Relaxed structures from a DFT study of interstitial C near the interface of SiO2 on the polar faces of 4H-SiC

They can include metastable forms and reference structures, such as a clean host or a free molecule. Learned potentials proposed many of the starting structures, and made any amorphous part.

A periodic cell (C92H8O63Si120, charge +2), relaxed in r2SCAN:
283
Lattice="11.0972 0 0 -0.4268 11.089 0 -0.8096 0.6209 25.9901" pbc="T T T"
C 4.057 4.642 0.522
C 3.166 7.63 0.642
C 7.951 1.044 0.746
C 4.922 1.642 0.656
C 0.965 5.305 0.734
C 6.153 6.869 0.713
C 8.275 9.026 0.724
C 10.843 0.115 0.771
C 1.879 2.386 0.767
C 10.006 3.054 0.788
C 7.025 3.894 0.788
C 9.175 6.068 0.827
C 0.177 8.292 0.813
C 5.294 9.819 0.797
C 2.309 10.563 0.764
Si 3.616 2.904 1.247
Si 2.746 5.858 1.181
Si 5.734 5.136 1.309
Si 4.871 8.09 1.347
Si 7.025 10.324 1.28
Si 1.452 0.666 1.386
Si 6.588 2.179 1.357
Si 0.598 3.582 1.389
Si 8.729 4.319 1.4
Si -0.233 6.588 1.443
Si 7.848 7.322 1.369
Si 1.888 8.822 1.353
Si 9.98 9.502 1.392
Si 4.024 11.047 1.371
Si 9.624 1.368 1.502
C 2.742 5.848 3.136
C 6.585 2.155 3.245
C 3.611 2.903 3.174
C 5.721 5.116 3.208
C 7.868 7.322 3.249
C 4.87 8.075 3.23
C 1.897 8.81 3.242
C 7.026 10.315 3.202
C 1.46 0.672 3.268
C 9.593 1.392 3.338
C 0.61 3.613 3.27
C 8.727 4.359 3.273
C -0.23 6.575 3.298
C 9.993 9.526 3.272
C 4.025 11.041 3.251
Si 5.301 3.391 3.85
Si 2.331 4.13 3.827
Si 4.44 6.345 3.832
Si 6.583 8.575 3.846
Si 6.162 0.432 3.867
Si 3.175 1.183 3.863
Si 0.202 1.9 3.925
Si 8.289 2.636 3.896
Si 10.437 4.848 3.898
Si 7.43 5.597 3.864
Si 1.488 7.077 3.858
Si 9.574 7.808 3.897
Si 3.598 9.311 3.872
Si 0.612 10.031 3.888
Si 8.718 10.755 3.905
C 2.333 4.13 5.745
C 4.444 6.347 5.74
C 6.581 8.569 5.749
C 6.16 0.421 5.765
C 3.174 1.178 5.771
C 0.192 1.902 5.805
C 8.288 2.636 5.781
C 5.303 3.385 5.755
C 10.434 4.854 5.782
C 7.433 5.599 5.759
C 1.484 7.079 5.759
C 9.576 7.812 5.783
C 3.598 9.309 5.771
C 0.613 10.035 5.787
C 8.715 10.759 5.79
Si 1.472 0.673 6.408
Si 9.57 1.4 6.39
Si 6.575 2.142 6.382
Si 3.603 2.898 6.391
Si 0.631 3.634 6.386
Si 8.718 4.365 6.379
Si 5.72 5.116 6.367
Si 2.753 5.85 6.388
Si -0.225 6.584 6.378
Si 7.855 7.332 6.37
Si 4.875 8.071 6.377
Si 1.898 8.803 6.396
Si 10.002 9.537 6.404
Si 7.005 10.282 6.4
Si 4.026 11.031 6.395
C 1.469 0.677 8.309
C 9.568 1.398 8.272
C 6.57 2.134 8.273
C 3.603 2.893 8.3
C 0.635 3.635 8.274
C 8.721 4.364 8.265
C 5.716 5.118 8.258
C 2.749 5.849 8.295
C -0.222 6.589 8.263
C 7.852 7.339 8.252
C 4.875 8.07 8.281
C 1.897 8.804 8.297
C 10.003 9.542 8.297
C 7.004 10.286 8.3
C 4.022 11.027 8.302
Si 6.981 3.865 8.844
Si 9.152 6.122 8.835
Si 7.863 0.924 8.915
Si 4.872 1.658 8.942
Si 1.9 2.407 8.929
Si 10.028 3.115 8.854
Si 4.023 4.617 8.923
Si 1.043 5.355 8.915
Si 6.154 6.839 8.896
Si 3.178 7.573 8.926
Si 0.189 8.308 8.911
Si 8.288 9.052 8.908
Si 5.297 9.79 8.927
Si 2.32 10.529 8.925
Si -0.674 11.272 8.912
C 10.039 3.105 10.727
C 6.973 3.856 10.704
C 9.151 6.128 10.692
C 7.864 0.929 10.838
C 4.026 4.618 10.842
C 1.041 5.354 10.839
C 6.154 6.839 10.803
C 3.18 7.575 10.845
C 0.184 8.304 10.814
C 8.288 9.052 10.811
C 5.296 9.792 10.842
C 2.312 10.53 10.83
C -0.679 11.281 10.82
C 4.867 1.655 10.884
C 1.897 2.415 10.854
Si 8.719 4.365 11.11
Si 1.459 0.68 11.416
Si 9.569 1.433 11.436
Si 0.594 3.636 11.446
Si 5.758 5.102 11.397
Si -0.27 6.571 11.408
Si 7.87 7.309 11.395
Si 1.886 8.803 11.441
Si 10.002 9.547 11.409
Si 7.011 10.281 11.438
Si 6.592 2.171 11.45
Si 3.595 2.91 11.502
Si 2.754 5.851 11.468
Si 4.889 8.069 11.473
Si 4.008 11.003 11.486
C 8.725 4.35 12.84
C 1.46 0.683 13.315
C 5.801 5.088 13.29
C -0.297 6.544 13.322
C 7.889 7.282 13.303
C 1.868 8.802 13.335
C 10.005 9.567 13.294
C 7.013 10.281 13.332
C 6.606 2.178 13.401
C 0.555 3.646 13.443
C 2.771 5.864 13.391
C 4.906 8.064 13.431
C 3.999 10.985 13.426
C 9.56 1.462 13.461
C 3.577 2.928 13.484
Si 7.616 5.459 13.802
Si 6.162 0.42 13.942
Si 0.199 1.898 13.88
Si 8.324 2.897 13.884
Si 10.173 4.82 13.865
Si 4.543 6.31 13.933
Si 1.405 7.074 13.927
Si 9.582 7.82 13.87
Si 0.601 10.037 13.913
Si 8.711 10.775 13.942
Si 3.16 1.164 13.971
Si 5.344 3.42 13.975
Si 6.65 8.532 13.976
Si 2.255 4.198 14.06
Si 3.549 9.214 14.068
C 8.685 4.439 15.163
H 1.242 7.137 15.377
O 9.529 7.959 15.507
O 2.927 1.077 15.62
O 5.533 3.632 15.622
O 4.785 6.184 15.576
O 6.976 8.578 15.617
O 0.667 10.205 15.586
O 8.724 10.54 15.588
O 5.651 11.446 15.567
O 2.021 4.419 15.701
O 3.33 8.943 15.712
O 0.394 1.63 15.818
Si 8.472 9.019 16.146
H 8.644 4.507 16.249
Si 1.633 0.44 16.326
H 9.89 2.847 16.283
Si 5.201 4.937 16.515
C 10.469 2.025 16.713
Si 6.18 0.587 17.12
Si 2.434 5.089 17.122
O 2.43 6.702 17.12
Si 3.086 8.191 17.148
O 7.377 1.669 17.394
O 3.935 4.562 17.449
O 4.829 1.303 17.716
O 6.299 5.308 17.666
O 8.734 8.978 17.72
O 10.326 1.503 17.761
O 4.538 8.057 17.846
O 6.046 10.285 17.875
O 1.367 11.469 17.913
O 2.123 9.048 18.14
O 1.568 4.494 18.355
O 8.59 3.774 18.535
Si 7.663 2.48 18.735
O 8.995 6.48 18.696
Si 5.577 8.952 18.682
Si 8.417 7.988 18.948
Si 1.548 10.266 19.037
Si 4.68 2.074 19.118
O 6.035 3.173 19.135
O 6.801 7.971 19.07
Si 6.009 4.938 19.23
O 3.292 2.778 19.413
Si 8.776 5.104 19.503
Si 2.014 3.74 19.732
O 0.109 10.021 19.706
O 8.032 1.491 19.902
H 4.768 5.356 19.854
O 4.888 9.458 20.037
O 7.284 5.218 20.172
O 2.587 10.655 20.233
O 5.117 1.071 20.271
O 0.711 2.927 20.252
O 9.082 8.574 20.276
O 9.938 4.793 20.543
Si 4.143 10.694 20.737
Si -0.997 9.689 20.85
O 2.484 4.755 20.911
Si -0.397 3.553 21.291
O 9.22 10.982 21.263
Si 8.677 1.174 21.368
O 9.6 2.463 21.696
O 1.031 6.739 21.776
O -0.257 9.05 22.125
Si 1.669 5.315 22.219
O 7.392 0.976 22.329
O 4.604 10.659 22.27
O 0.463 4.228 22.494
Si 0.172 7.655 22.808
O 9.945 6.792 23.209
Si 5.65 11.548 23.165
O 2.537 5.579 23.543
O 5.2 1.6 23.84
O 8.83 4.456 24.095
O 1.122 7.931 24.085
O 4.059 3.714 24.215
O 9.742 2.025 24.309
O 5.086 5.994 24.327
O 3.927 8.181 24.279
O 6.665 8.266 24.281
O 2.381 10.12 24.335
O 8.703 10.374 24.336
O -0.01 11.243 24.335
O 2.609 1.584 24.369
O 6.162 10.677 24.395
Si 9.57 5.877 24.49
Si 3.68 5.195 24.64
Si 4.048 2.224 24.77
Si 5.317 7.521 24.837
Si 2.438 8.569 24.79
Si 7.323 9.666 24.872
Si 1.49 11.32 24.913
Si 9.625 11.626 24.902
Si 8.788 3.123 25.055
O 7.432 2.147 25.334
O -0.107 5.676 25.291
O 8.522 6.76 25.363
H 0.989 3.019 25.661
H 6.249 4.505 25.683
H -0.654 8.87 25.708
H 4.444 10.446 25.696

A periodic cell (C92H8O63Si120, charge +2), relaxed in r2SCAN:
283
Lattice="11.0972 0 0 -0.4268 11.089 0 -0.8096 0.6209 25.9901" pbc="T T T"
C 4.053 4.627 0.506
C 3.171 7.638 0.623
C 10.833 0.123 0.739
C 7.934 1.052 0.72
C 4.876 1.656 0.722
C 0.966 5.302 0.715
C 6.146 6.865 0.693
C 8.26 9.042 0.66
C 1.866 2.394 0.77
C 10 3.053 0.762
C 7.017 3.893 0.768
C 9.178 6.071 0.785
C 0.175 8.293 0.785
C 5.292 9.827 0.767
C 2.295 10.564 0.751
Si 2.749 5.86 1.158
Si 3.591 2.916 1.28
Si 5.728 5.134 1.294
Si 7.844 7.331 1.326
Si 4.872 8.095 1.329
Si 1.884 8.823 1.336
Si 7.018 10.331 1.254
Si 1.441 0.671 1.374
Si 6.571 2.185 1.352
Si 0.586 3.586 1.382
Si 8.723 4.322 1.37
Si -0.234 6.592 1.419
Si 9.97 9.506 1.354
Si 4.009 11.042 1.374
Si 9.611 1.372 1.48
C 2.743 5.848 3.114
C 6.584 2.156 3.233
C 3.601 2.91 3.185
C 8.727 4.361 3.244
C 5.719 5.115 3.189
C 7.871 7.325 3.21
C 4.872 8.077 3.209
C 1.896 8.809 3.222
C 9.99 9.527 3.237
C 7.026 10.316 3.174
C 4.021 11.034 3.244
C 1.455 0.673 3.252
C 9.591 1.393 3.315
C 0.605 3.616 3.256
C -0.228 6.575 3.271
Si 5.298 3.393 3.844
Si 2.324 4.137 3.825
Si 7.43 5.601 3.84
Si 4.44 6.347 3.816
Si 1.489 7.078 3.841
Si 6.585 8.576 3.823
Si 6.16 0.432 3.854
Si 3.17 1.182 3.858
Si 0.198 1.902 3.912
Si 8.288 2.639 3.88
Si 10.433 4.851 3.881
Si 9.574 7.811 3.871
Si 3.596 9.308 3.863
Si 0.608 10.031 3.869
Si 8.716 10.757 3.884
C 6.166 0.418 5.745
C 5.308 3.384 5.739
C 2.335 4.131 5.732
C 7.438 5.6 5.732
C 4.449 6.346 5.719
C 1.489 7.076 5.736
C 6.588 8.568 5.722
C 3.178 1.175 5.756
C 0.195 1.901 5.786
C 8.293 2.636 5.76
C 10.437 4.854 5.759
C 9.582 7.812 5.754
C 3.603 9.304 5.753
C 0.617 10.033 5.763
C 8.72 10.758 5.765
Si 1.477 0.67 6.398
Si 9.576 1.398 6.379
Si 6.583 2.139 6.371
Si 3.608 2.895 6.382
Si 0.634 3.632 6.377
Si 8.724 4.364 6.364
Si 5.728 5.113 6.353
Si 2.759 5.847 6.377
Si -0.219 6.582 6.362
Si 7.864 7.33 6.352
Si 4.883 8.068 6.363
Si 1.904 8.8 6.382
Si 10.008 9.534 6.389
Si 7.014 10.279 6.386
Si 4.034 11.027 6.384
C 8.73 4.362 8.241
C 5.726 5.115 8.235
C -0.212 6.587 8.238
C 7.863 7.337 8.227
C 1.477 0.675 8.286
C 9.576 1.396 8.251
C 6.58 2.13 8.252
C 3.611 2.891 8.28
C 0.643 3.634 8.255
C 2.759 5.847 8.273
C 4.888 8.068 8.257
C 1.906 8.802 8.272
C 10.011 9.54 8.273
C 7.015 10.283 8.276
C 4.034 11.026 8.279
Si 10.04 3.11 8.849
Si 6.994 3.86 8.833
Si 9.166 6.118 8.823
Si 7.875 0.92 8.91
Si 4.883 1.655 8.935
Si 1.91 2.404 8.924
Si 4.035 4.611 8.915
Si 1.055 5.351 8.909
Si 6.169 6.832 8.88
Si 3.191 7.569 8.91
Si 0.199 8.304 8.897
Si 8.299 9.048 8.897
Si 5.311 9.787 8.914
Si 2.333 10.526 8.911
Si -0.662 11.269 8.906
C 10.055 3.098 10.71
C 6.988 3.851 10.683
C 9.167 6.125 10.671
C 7.881 0.926 10.818
C 1.909 2.414 10.829
C 4.041 4.612 10.822
C 1.055 5.348 10.819
C 6.174 6.83 10.773
C 3.197 7.571 10.813
C 0.196 8.299 10.786
C 8.299 9.048 10.79
C 5.313 9.789 10.816
C 2.33 10.53 10.799
C -0.665 11.278 10.797
C 4.882 1.657 10.861
Si 8.732 4.363 11.102
Si 1.473 0.681 11.414
Si 6.608 2.168 11.449
Si 5.773 5.097 11.388
Si -0.255 6.568 11.403
Si 7.885 7.304 11.388
Si 4.911 8.06 11.448
Si 1.899 8.804 11.414
Si 10.014 9.547 11.398
Si 7.023 10.284 11.435
Si 9.587 1.432 11.454
Si 3.601 2.906 11.503
Si 0.605 3.629 11.462
Si 2.767 5.85 11.457
Si 4.024 11.007 11.473
C 8.749 4.34 12.825
C 1.481 0.68 13.272
C 5.824 5.078 13.268
C -0.275 6.539 13.307
C 7.911 7.271 13.286
C 1.89 8.799 13.286
C 10.023 9.56 13.267
C 7.031 10.281 13.321
C 9.587 1.457 13.423
C 6.626 2.176 13.382
C 0.571 3.631 13.414
C 2.792 5.862 13.363
C 4.94 8.048 13.375
C 4.029 10.986 13.395
C 3.586 2.92 13.47
Si 7.642 5.441 13.802
Si 8.361 2.884 13.885
Si 10.2 4.798 13.86
Si 4.565 6.3 13.919
Si 1.432 7.079 13.904
Si 9.603 7.818 13.857
Si 0.626 10.044 13.883
Si 8.737 10.787 13.928
Si 6.181 0.426 13.956
Si 3.166 1.145 13.976
Si 0.222 1.881 14
Si 5.353 3.411 13.959
Si 2.252 4.201 14.05
Si 6.67 8.53 13.955
Si 3.586 9.213 13.983
C 8.718 4.414 15.148
H 1.28 7.164 15.353
O 9.54 7.958 15.492
O 0.673 10.201 15.533
O 6.085 0.408 15.578
O 2.948 1.016 15.616
O 5.52 3.615 15.592
O 4.807 6.161 15.556
O 6.988 8.578 15.594
O 3.436 8.895 15.588
O 8.741 10.537 15.565
O 0.405 1.667 15.656
O 2.001 4.498 15.669
Si 8.485 9.027 16.12
Si 1.492 0.555 16.195
H 8.699 4.453 16.232
Si 5.195 4.901 16.515
Si 3.232 8.212 17.038
Si 6.277 0.754 17.121
Si 2.414 5.149 17.101
O 2.486 6.77 17.117
O 7.6 1.7 17.246
O 3.891 4.575 17.418
O 4.997 1.578 17.69
O 6.3 5.22 17.652
O 4.684 8.116 17.736
O 8.726 8.994 17.702
O 1.094 11.505 17.823
O 2.365 9.236 17.929
O 6.075 10.441 17.921
H -0.383 1.362 18.31
O 1.507 4.605 18.335
Si 8.556 2.155 18.448
O 8.932 3.732 18.388
O 8.892 6.455 18.503
O 9.831 1.178 18.644
Si 5.589 9.074 18.656
Si 1.577 10.29 18.817
Si 8.382 7.948 18.87
Si 4.534 2.245 19.093
O 2.94 2.534 19.167
O 6.808 8.124 19.15
Si 5.914 5.039 19.255
Si 8.781 5.063 19.326
O 0.229 9.597 19.383
O 5.346 3.556 19.506
Si 1.878 3.659 19.611
O 7.675 1.875 19.81
H 4.992 6.051 19.756
O 4.766 9.533 19.962
O 0.488 2.974 20.145
O 7.335 5.08 20.05
O 2.434 10.699 20.14
O 4.931 1.147 20.199
O 9.159 8.376 20.235
O 9.916 4.983 20.475
Si -0.706 9.307 20.622
Si 3.997 10.778 20.625
O 2.473 4.516 20.879
C 9.632 11.009 21.076
Si -0.529 3.693 21.204
Si 8.104 1.769 21.329
O 8.477 11.243 21.318
O 9.339 2.719 21.657
O 1.157 6.604 21.752
O -0.033 8.898 22.002
Si 1.706 5.134 22.17
O 4.419 10.749 22.186
O 6.925 1.482 22.335
O 0.388 4.186 22.448
Si 0.311 7.515 22.78
Si 5.442 11.573 23.131
O 10.029 6.755 23.18
O 2.536 5.359 23.528
O 8.828 4.456 24.08
O 1.221 7.854 24.06
O 6.28 10.608 24.064
O 5.036 1.306 24.18
O 9.696 2.005 24.251
O 4.233 3.662 24.264
O 5.051 6.005 24.294
O 3.968 8.249 24.262
O 6.693 8.211 24.285
O 2.349 10.142 24.316
O 8.753 10.332 24.305
O -0.024 11.244 24.296
O 2.499 1.673 24.421
Si 9.603 5.86 24.463
Si 3.707 5.127 24.627
Si 5.317 7.516 24.82
Si 2.472 8.594 24.775
Si 7.338 9.647 24.787
Si 3.96 2.222 24.879
Si 1.461 11.342 24.903
Si 9.616 11.623 24.872
Si 8.776 3.116 25.029
O 7.414 2.147 25.312
O -0.084 5.648 25.278
O 8.577 6.773 25.33
H 0.991 3.038 25.666
H 6.237 4.492 25.664
H -0.649 8.866 25.679
H 4.443 10.466 25.664

A periodic cell (C92H8O63Si120), relaxed in r2SCAN:
283
Lattice="11.0972 0 0 -0.4268 11.089 0 -0.8096 0.6209 25.9901" pbc="T T T"
C 4.035 4.623 0.51
C 3.14 7.608 0.622
C 7.93 1.017 0.75
C 4.894 1.628 0.664
C 0.943 5.277 0.735
C 6.132 6.849 0.699
C 8.251 9.008 0.713
C 10.827 0.091 0.769
C 1.86 2.366 0.764
C 9.986 3.026 0.788
C 7.007 3.871 0.778
C 9.154 6.043 0.819
C 0.157 8.27 0.804
C 5.278 9.802 0.779
C 2.292 10.54 0.758
Si 3.596 2.89 1.247
Si 2.727 5.837 1.171
Si 5.715 5.115 1.294
Si 4.85 8.071 1.327
Si 1.87 8.801 1.343
Si 7.007 10.302 1.276
Si 1.437 0.644 1.38
Si 6.568 2.159 1.352
Si 0.579 3.557 1.389
Si 8.712 4.295 1.395
Si -0.251 6.566 1.433
Si 7.828 7.302 1.354
Si 9.96 9.48 1.383
Si 4.007 11.028 1.363
Si 9.608 1.342 1.502
C 2.732 5.832 3.125
C 6.576 2.139 3.238
C 3.6 2.89 3.169
C 5.712 5.1 3.194
C 7.858 7.305 3.235
C 4.86 8.06 3.212
C 1.887 8.792 3.23
C 7.016 10.298 3.194
C 4.017 11.024 3.241
C 1.452 0.656 3.26
C 9.585 1.373 3.334
C 0.6 3.595 3.265
C 8.718 4.341 3.265
C -0.24 6.558 3.287
C 9.983 9.507 3.262
Si 5.294 3.377 3.843
Si 2.322 4.116 3.823
Si 4.432 6.33 3.821
Si 1.48 7.06 3.849
Si 6.575 8.558 3.835
Si 6.155 0.417 3.861
Si 3.168 1.167 3.856
Si 0.195 1.882 3.922
Si 8.282 2.619 3.892
Si 10.429 4.832 3.892
Si 7.422 5.582 3.855
Si 9.566 7.791 3.889
Si 3.59 9.295 3.863
Si 0.604 10.014 3.88
Si 8.71 10.737 3.9
C 5.305 3.375 5.742
C 2.334 4.12 5.732
C 7.435 5.589 5.745
C 4.446 6.336 5.725
C 1.484 7.067 5.744
C 6.582 8.557 5.735
C 6.162 0.41 5.753
C 3.176 1.166 5.757
C 0.193 1.89 5.794
C 8.29 2.624 5.771
C 10.434 4.843 5.769
C 9.577 7.8 5.77
C 3.599 9.296 5.757
C 0.614 10.022 5.773
C 8.717 10.747 5.779
Si 1.475 0.662 6.402
Si 9.572 1.389 6.387
Si 6.579 2.132 6.377
Si 3.606 2.888 6.383
Si 0.632 3.624 6.38
Si 8.721 4.355 6.373
Si 5.723 5.106 6.359
Si 2.755 5.839 6.379
Si -0.223 6.573 6.372
Si 7.858 7.321 6.363
Si 4.878 8.06 6.369
Si 1.9 8.791 6.388
Si 10.004 9.525 6.399
Si 7.009 10.271 6.395
Si 4.03 11.019 6.387
C 8.733 4.358 8.249
C 5.729 5.113 8.241
C -0.212 6.583 8.247
C 7.864 7.333 8.239
C 1.479 0.67 8.289
C 9.578 1.391 8.258
C 6.584 2.127 8.258
C 3.615 2.887 8.28
C 0.644 3.63 8.257
C 2.76 5.844 8.276
C 4.888 8.063 8.263
C 1.907 8.796 8.277
C 10.013 9.535 8.283
C 7.017 10.279 8.285
C 4.037 11.02 8.282
Si 6.996 3.86 8.837
Si 9.165 6.116 8.831
Si 7.877 0.918 8.916
Si 4.886 1.653 8.932
Si 1.911 2.404 8.918
Si 10.041 3.107 8.853
Si 4.037 4.613 8.912
Si 1.055 5.349 8.911
Si 6.168 6.833 8.889
Si 3.191 7.568 8.916
Si 0.2 8.303 8.905
Si 8.3 9.047 8.907
Si 5.314 9.784 8.918
Si 2.334 10.523 8.911
Si -0.663 11.266 8.909
C 10.06 3.1 10.714
C 6.996 3.855 10.687
C 9.172 6.126 10.68
C 7.888 0.926 10.826
C 1.916 2.419 10.819
C 4.049 4.622 10.815
C 1.061 5.352 10.82
C 6.18 6.836 10.785
C 3.204 7.576 10.822
C 0.203 8.303 10.797
C 8.309 9.05 10.804
C 5.325 9.787 10.82
C 2.337 10.53 10.797
C -0.66 11.279 10.8
C 4.89 1.657 10.856
Si 8.742 4.361 11.108
Si 1.482 0.685 11.398
Si 6.617 2.17 11.444
Si 5.783 5.101 11.389
Si -0.247 6.569 11.406
Si 7.895 7.306 11.399
Si 1.908 8.808 11.421
Si 10.025 9.55 11.41
Si 7.035 10.284 11.448
Si 9.596 1.43 11.458
Si 3.613 2.915 11.48
Si 0.615 3.632 11.454
Si 2.776 5.853 11.456
Si 4.917 8.066 11.463
Si 4.037 11.002 11.463
C 8.755 4.348 12.832
C 1.495 0.696 13.25
C 5.832 5.091 13.268
C -0.269 6.546 13.311
C 7.921 7.281 13.298
C 1.896 8.81 13.297
C 10.038 9.571 13.286
C 7.043 10.287 13.34
C 9.6 1.459 13.442
C 6.637 2.186 13.371
C 3.604 2.942 13.425
C 0.584 3.644 13.405
C 2.801 5.872 13.363
C 4.944 8.063 13.401
C 4.044 10.986 13.376
Si 7.653 5.447 13.807
Si 3.199 1.171 13.903
Si 8.37 2.888 13.888
Si 5.364 3.42 13.946
Si 10.211 4.804 13.859
Si 4.574 6.311 13.925
Si 1.439 7.086 13.903
Si 9.615 7.827 13.872
Si 0.645 10.07 13.889
Si 6.187 0.441 13.95
Si 0.245 1.897 13.981
Si 2.27 4.205 14.039
Si 6.684 8.535 13.98
Si 3.583 9.223 14.02
Si 8.749 10.783 13.959
C 8.732 4.413 15.157
H 1.28 7.161 15.351
O 3.036 1.096 15.529
O 9.56 7.956 15.506
O 0.73 10.283 15.53
O 6.064 0.474 15.562
O 0.473 1.717 15.64
O 5.519 3.619 15.579
O 4.822 6.176 15.556
O 7.013 8.566 15.615
O 3.392 8.92 15.636
O 8.754 10.519 15.597
O 2.045 4.475 15.664
Si 1.616 0.635 16.163
H 8.712 4.451 16.243
Si 8.508 9.008 16.178
Si 5.228 4.914 16.505
Si 6.257 0.731 17.128
Si 2.447 5.125 17.105
O 2.454 6.744 17.103
Si 3.033 8.265 17.092
H 10.449 1.701 17.171
O 7.499 1.743 17.323
O 3.936 4.585 17.418
O 6.35 5.269 17.604
O 1.857 0.609 17.747
O 4.934 1.429 17.773
O 8.778 8.927 17.757
O 6.115 10.353 17.769
O 4.393 8.287 17.944
O 1.959 9.171 17.889
O 10.046 1.446 18.013
O 1.58 4.536 18.337
Si 8.639 2.113 18.409
O 8.786 3.735 18.498
Si 5.649 9.032 18.593
O 9.074 6.437 18.686
O 6.734 7.846 18.729
Si 1.757 10.495 18.809
Si 8.339 7.869 18.91
Si 4.684 2.217 19.177
Si 5.966 5.061 19.206
O 3.129 2.607 19.389
O 5.608 3.499 19.367
Si 8.786 5.034 19.47
Si 1.975 3.695 19.683
H 4.901 5.933 19.686
O -0.519 9.674 19.708
O 8.155 1.465 19.814
O 2.976 10.572 19.881
C 0.34 10.625 19.996
O 7.308 5.257 20.094
O 5.353 9.584 20.08
O 0.625 2.97 20.198
O 5.215 1.201 20.311
O 8.595 8.389 20.427
O 9.849 4.78 20.649
Si 4.398 10.76 20.629
O 2.465 4.703 20.889
Si 9.594 9.498 21.041
Si 8.581 1.198 21.344
Si -0.438 3.528 21.293
O 8.831 10.822 21.488
O 9.637 2.367 21.727
O 0.998 6.704 21.769
Si 1.65 5.265 22.18
O -0.544 8.909 22.187
O 4.614 10.68 22.227
O 7.278 1.181 22.314
O 0.457 4.181 22.501
Si 0.098 7.571 22.8
Si 5.621 11.584 23.132
O 9.917 6.656 23.204
O 2.513 5.562 23.52
O 5.143 1.542 23.914
O 8.775 4.398 24.107
O 1.069 7.929 24.053
O 4.032 3.693 24.219
O 9.728 1.988 24.325
O 5.065 5.969 24.321
O 3.892 8.148 24.267
O 6.637 8.248 24.281
O 2.37 10.102 24.332
O 6.186 10.681 24.329
O -0.028 11.194 24.338
O 2.554 1.583 24.39
O 8.706 10.322 24.36
Si 9.539 5.799 24.499
Si 3.649 5.178 24.614
Si 3.998 2.211 24.785
Si 5.289 7.499 24.822
Si 2.398 8.543 24.76
Si 7.297 9.654 24.854
Si 1.469 11.295 24.905
Si 9.613 11.588 24.898
Si 8.76 3.072 25.058
O 7.406 2.11 25.342
O -0.13 5.627 25.299
O 8.503 6.716 25.357
H 0.973 3.002 25.659
H 6.234 4.48 25.674
H -0.672 8.849 25.699
H 4.438 10.44 25.677
